Relaxed structures: P-3m1 BaMg2P2(10-11) on I4/mmm Ca4As2O(101)

2 cells of BaMg2P2(10-11) on 2 of Ca4As2O(101), with [1-210] along [1-1-1]; the film is strained by +3.7% and −5.0% in the plane and +0.5% along its normal. The learned potential PET-MAD placed the film on the substrate, for up to three pairs of terminations. DFT then relaxed up to 6 Å on each side of the interface, with the rest of the substrate held and the rest of the film rigid, and the same atoms of each slab alone.

The interface (24 As, 14 Ba, 48 Ca, 28 Mg, 12 O and 28 P atoms), relaxed in r2SCAN+rVV10:
154
Lattice="2.2652 8.0062 0 -9.0607 0 0 0 0 61.44" pbc="T T F"
Ca -6.802 7.585 6.578
Ca -2.271 7.585 6.578
O -6.802 0.144 6.702
O -2.272 0.144 6.702
Ca -6.803 2.124 7.777
Ca -2.272 2.124 7.777
As -6.797 5.038 8.257
As -2.266 5.038 8.257
Ca -4.532 6.9 8.668
Ca -0.002 6.9 8.668
As -4.535 1.068 9.385
As -0.005 1.068 9.385
Ca -4.529 3.943 10.233
Ca 0.001 3.943 10.233
Ca -6.796 6.446 10.932
Ca -2.265 6.446 10.932
O -4.531 6.457 10.93
O 0 6.457 10.93
Ca -6.796 0.927 11.662
Ca -2.265 0.927 11.662
As -6.796 3.751 12.495
As -2.265 3.751 12.495
Ca -4.53 5.768 13.09
Ca 0 5.768 13.09
As -6.795 7.785 13.685
As -2.265 7.785 13.685
Ca -4.53 2.603 14.518
Ca 0 2.603 14.518
Ca -6.795 5.127 15.263
O -4.53 5.127 15.263
Ca -2.265 5.127 15.263
O 0 5.127 15.263
Ca -4.53 7.651 16.007
Ca 0 7.651 16.007
As -6.795 2.47 16.84
As -2.265 2.47 16.84
Ca -4.53 4.486 17.435
Ca 0 4.486 17.435
As -6.795 6.503 18.03
As -2.265 6.503 18.03
Ca -4.53 1.321 18.863
Ca 0 1.321 18.863
Ca -6.796 3.845 19.608
O -4.53 3.845 19.608
Ca -2.265 3.845 19.608
O 0 3.845 19.608
Ca -4.53 6.369 20.353
Ca 0 6.369 20.353
As -6.796 1.188 21.186
As -2.265 1.188 21.186
Ca -4.53 3.204 21.781
Ca 0 3.204 21.781
As -6.796 5.221 22.375
As -2.265 5.221 22.375
Ca -4.53 0.039 23.209
Ca 0 0.039 23.209
Ca -6.795 2.563 23.953
O -4.53 2.563 23.953
Ca -2.265 2.563 23.953
O 0 2.563 23.953
Ca -4.53 5.088 24.698
Ca 0 5.088 24.698
As -4.53 7.912 25.531
As 0 7.912 25.531
Ca -4.53 1.923 26.126
Ca 0 1.923 26.126
As -6.806 3.99 26.671
As -2.272 3.994 26.657
Ca -6.771 6.868 27.545
Ca -2.3 6.859 27.623
O -4.53 1.237 28.325
O -0.003 1.205 28.285
Ca -6.797 1.273 28.289
Ca -2.264 1.271 28.302
Ca -0.07 3.861 28.849
Ca -4.528 3.843 28.889
As -4.661 6.694 29.954
As -0.146 6.781 30.031
Ca -4.516 0.908 30.72
Ca 0.034 0.908 30.661
As -6.773 2.753 30.694
As -2.193 2.898 30.657
Ca -7.016 5.395 31.184
Ca -2.546 5.545 31.597
Mg 0.097 7.373 32.865
Mg -0.968 3.244 32.965
P -0.346 0.96 33.726
Ba -6.365 2.526 33.842
P 0.763 5.078 33.76
P -2.204 7.912 33.836
Ba -5.193 6.556 34.048
P -3.299 4.038 34.159
Mg -2.687 1.617 34.852
Mg -1.497 5.65 34.973
Mg 0.086 0.977 36.294
Mg 1.242 4.981 36.314
P -7.146 2.652 37.104
P -5.994 6.668 37.124
Ba -5.231 0.109 37.299
Ba -4.083 4.089 37.31
P -2.21 1.519 37.462
P -1.054 5.554 37.525
Mg -0.371 3.21 38.312
Mg 0.762 7.213 38.312
Mg -6.681 2.589 39.691
Mg -5.548 6.592 39.691
P -6.001 0.267 40.508
P -4.869 4.27 40.508
Ba -2.968 1.696 40.696
Ba -1.836 5.699 40.696
P 0.068 3.131 40.885
P 1.2 7.134 40.885
Mg -8.314 0.812 41.703
Mg -7.182 4.815 41.703
Mg -5.564 0.191 43.082
Mg -4.431 4.194 43.082
P -3.752 1.872 43.899
P -2.619 5.875 43.899
Ba -0.719 3.301 44.086
Ba 0.414 7.304 44.086
P -7.876 0.733 44.276
P -6.744 4.736 44.276
Mg -6.065 2.417 45.094
Mg -4.932 6.42 45.094
Mg -3.315 1.796 46.473
Mg -2.182 5.799 46.473
P -1.502 3.476 47.29
P -0.37 7.48 47.29
Ba -8.663 0.902 47.477
Ba -7.53 4.906 47.477
P -5.627 2.338 47.667
P -4.494 6.341 47.667
Mg -4.948 0.018 48.485
Mg -3.816 4.021 48.485
Mg -1.065 3.401 49.864
Mg 0.067 7.404 49.864
P -0.375 1.073 50.631
P 0.757 5.076 50.631
Ba -6.391 2.502 50.851
Ba -5.258 6.505 50.851
P -3.356 3.945 51.097
P -2.223 7.948 51.097
Mg -2.653 1.62 51.888
Mg -1.52 5.623 51.888
Mg 0.172 0.964 53.149
Mg 1.305 4.967 53.149
P -7.14 2.658 54.021
P -6.008 6.662 54.021
Ba -5.282 0.108 54.334
Ba -4.15 4.112 54.334
P -2.202 1.559 54.453
P -1.069 5.562 54.453
Mg -0.391 3.234 54.916
Mg 0.741 7.237 54.916

The strained slab of P-3m1 BaMg2P2(10-11) alone (14 Ba, 28 Mg and 28 P atoms), relaxed in r2SCAN+rVV10:
70
Lattice="2.2652 8.0062 0 -9.0607 0 0 0 0 35.84" pbc="T T F"
Mg -1.088 3.39 7.094
Mg 0.045 7.393 7.093
P -0.409 1.062 7.548
P 0.723 5.064 7.548
Ba -6.397 2.51 7.67
Ba -5.269 6.513 7.674
P -3.402 3.966 7.977
P -2.269 7.968 7.977
Mg -2.776 1.654 8.848
Mg -1.643 5.658 8.847
Mg 0.054 0.992 10.118
Mg 1.186 4.994 10.118
P -7.171 2.67 10.906
P -6.038 6.673 10.906
Ba -5.28 0.107 11.153
Ba -4.147 4.11 11.153
P -2.228 1.54 11.372
P -1.095 5.543 11.372
Mg -0.405 3.214 12.146
Mg 0.728 7.217 12.146
Mg -6.715 2.593 13.526
Mg -5.582 6.596 13.526
P -6.035 0.271 14.342
P -4.903 4.274 14.342
Ba -3.002 1.7 14.53
Ba -1.87 5.703 14.53
P 0.034 3.136 14.719
P 1.166 7.139 14.719
Mg -8.348 0.816 15.537
Mg -7.216 4.819 15.537
Mg -5.598 0.195 16.917
Mg -4.465 4.198 16.917
P -3.786 1.876 17.733
P -2.653 5.879 17.733
Ba -0.753 3.305 17.921
Ba 0.38 7.308 17.921
P -7.91 0.738 18.11
P -6.778 4.741 18.11
Mg -6.099 2.421 18.928
Mg -4.967 6.424 18.928
Mg -3.349 1.8 20.308
Mg -2.216 5.803 20.308
P -1.536 3.481 21.124
P -0.404 7.484 21.124
Ba -8.697 0.907 21.312
Ba -7.564 4.91 21.312
P -5.661 2.342 21.501
P -4.528 6.346 21.501
Mg -4.982 0.023 22.319
Mg -3.85 4.026 22.319
Mg -1.099 3.405 23.699
Mg 0.033 7.408 23.699
P -0.409 1.078 24.465
P 0.723 5.081 24.465
Ba -6.425 2.506 24.685
Ba -5.292 6.509 24.685
P -3.39 3.95 24.932
P -2.257 7.952 24.932
Mg -2.687 1.625 25.722
Mg -1.554 5.628 25.722
Mg 0.138 0.968 26.983
Mg 1.271 4.971 26.983
P -7.174 2.663 27.855
P -6.042 6.666 27.855
Ba -5.316 0.113 28.168
Ba -4.184 4.116 28.168
P -2.236 1.563 28.288
P -1.103 5.566 28.288
Mg -0.425 3.238 28.75
Mg 0.707 7.242 28.75

The interface (24 As, 14 Ba, 48 Ca, 28 Mg, 12 O and 28 P atoms), relaxed in r2SCAN+rVV10:
154
Lattice="2.2652 8.0062 0 -9.0607 0 0 0 0 61.44" pbc="T T F"
Ca -6.81 2.247 6.687
Ca -2.28 2.247 6.687
As -6.794 4.89 7.238
As -2.263 4.89 7.238
Ca -4.53 6.726 7.358
Ca 0 6.726 7.358
As -4.542 0.967 8.029
As -0.011 0.967 8.029
Ca -4.531 3.835 9.11
Ca -0.001 3.835 9.11
Ca -6.796 6.386 9.702
Ca -2.265 6.386 9.702
O -4.531 6.451 9.673
O -0.001 6.451 9.673
Ca -6.795 0.828 10.415
Ca -2.265 0.828 10.415
As -6.796 3.701 11.33
As -2.266 3.701 11.33
Ca -4.53 5.768 11.866
Ca 0 5.768 11.866
As -6.795 7.785 12.46
As -2.265 7.785 12.46
Ca -4.53 2.603 13.294
Ca 0 2.603 13.294
Ca -6.795 5.127 14.038
O -4.53 5.127 14.038
Ca -2.265 5.127 14.038
O 0 5.127 14.038
Ca -4.53 7.651 14.783
Ca 0 7.651 14.783
As -6.795 2.47 15.616
As -2.265 2.47 15.616
Ca -4.53 4.486 16.211
Ca 0 4.486 16.211
As -6.795 6.503 16.806
As -2.265 6.503 16.806
Ca -4.53 1.321 17.639
Ca 0 1.321 17.639
Ca -6.796 3.845 18.384
O -4.53 3.845 18.384
Ca -2.265 3.845 18.384
O 0 3.845 18.384
Ca -4.53 6.369 19.128
Ca 0 6.369 19.128
As -6.796 1.188 19.961
As -2.265 1.188 19.961
Ca -4.53 3.204 20.556
Ca 0 3.204 20.556
As -6.796 5.221 21.151
As -2.265 5.221 21.151
Ca -4.53 0.039 21.984
Ca 0 0.039 21.984
Ca -6.795 2.563 22.729
O -4.53 2.563 22.729
Ca -2.265 2.563 22.729
O 0 2.563 22.729
Ca -4.53 5.088 23.473
Ca 0 5.088 23.473
As -4.53 7.912 24.306
As 0 7.912 24.306
Ca -4.53 1.923 24.901
Ca 0 1.923 24.901
As -6.795 3.939 25.496
As -2.265 3.939 25.496
Ca -6.795 6.764 26.329
Ca -2.265 6.764 26.329
Ca -6.8 1.272 27.056
O -4.533 1.302 27.086
Ca -2.271 1.266 27.086
O -0.011 1.262 27.078
Ca -4.507 3.796 27.729
Ca 0.024 3.772 27.765
As -4.488 6.61 28.605
As 0.061 6.63 28.571
Ca 0.049 0.698 29.284
Ca -4.592 0.842 29.325
As -6.905 2.633 29.769
As -2.307 2.735 29.818
Ca -6.679 5.458 30.305
Ca -2.074 5.596 30.357
Ca -2.195 0.146 31.232
O -2.229 7.67 31.242
O -6.793 7.499 31.332
Ca -4.525 7.976 31.396
Mg -3.143 3.328 32.586
Mg -2.031 7.538 33.202
Ba 0.591 2.66 33.295
P -1.343 5.147 33.442
P -5.424 4.124 33.704
P -2.466 1.208 33.785
Ba 1.832 6.705 33.9
P -6.568 0.135 34.184
Mg -3.682 5.659 34.772
Mg -4.768 1.914 34.853
Mg -0.881 5.103 36.097
Mg -1.966 1.153 36.254
P -0.158 2.829 36.965
P 0.93 6.807 37.001
Ba -6.258 4.246 37.146
Ba -7.323 0.271 37.218
P -3.166 5.671 37.34
P -4.309 1.719 37.411
Mg -2.478 3.367 38.184
Mg -1.345 7.37 38.184
Mg 0.273 2.746 39.563
Mg 1.405 6.749 39.563
P -8.109 0.424 40.38
P -6.976 4.427 40.38
Ba -5.076 1.853 40.568
Ba -3.943 5.856 40.568
P -2.04 3.288 40.757
P -0.907 7.291 40.757
Mg -1.361 0.969 41.575
Mg -0.229 4.972 41.575
Mg -7.671 0.348 42.954
Mg -6.539 4.351 42.954
P -5.859 2.029 43.771
P -4.727 6.032 43.771
Ba -2.826 3.458 43.959
Ba -1.694 7.461 43.959
P -0.923 0.89 44.148
P 0.21 4.893 44.148
Mg -8.172 2.574 44.966
Mg -7.04 6.577 44.966
Mg -5.422 1.953 46.345
Mg -4.289 5.956 46.345
P -3.61 3.634 47.162
P -2.477 7.637 47.162
Ba -1.709 1.06 47.349
Ba -0.577 5.063 47.349
P -7.734 2.495 47.539
P -6.601 6.498 47.539
Mg -7.056 0.175 48.357
Mg -5.923 4.179 48.357
Mg -3.173 3.558 49.736
Mg -2.04 7.561 49.736
P -2.483 1.23 50.503
P -1.35 5.233 50.503
Ba 0.562 2.659 50.723
Ba 1.695 6.662 50.723
P -6.596 0.099 50.969
P -5.463 4.102 50.969
Mg -4.76 1.777 51.76
Mg -3.628 5.78 51.76
Mg -1.935 1.121 53.021
Mg -0.802 5.124 53.021
P -0.187 2.816 53.893
P 0.946 6.819 53.893
Ba -7.39 0.266 54.206
Ba -6.257 4.269 54.206
P -4.309 1.716 54.326
P -3.177 5.719 54.326
Mg -2.499 3.391 54.788
Mg -1.366 7.394 54.788
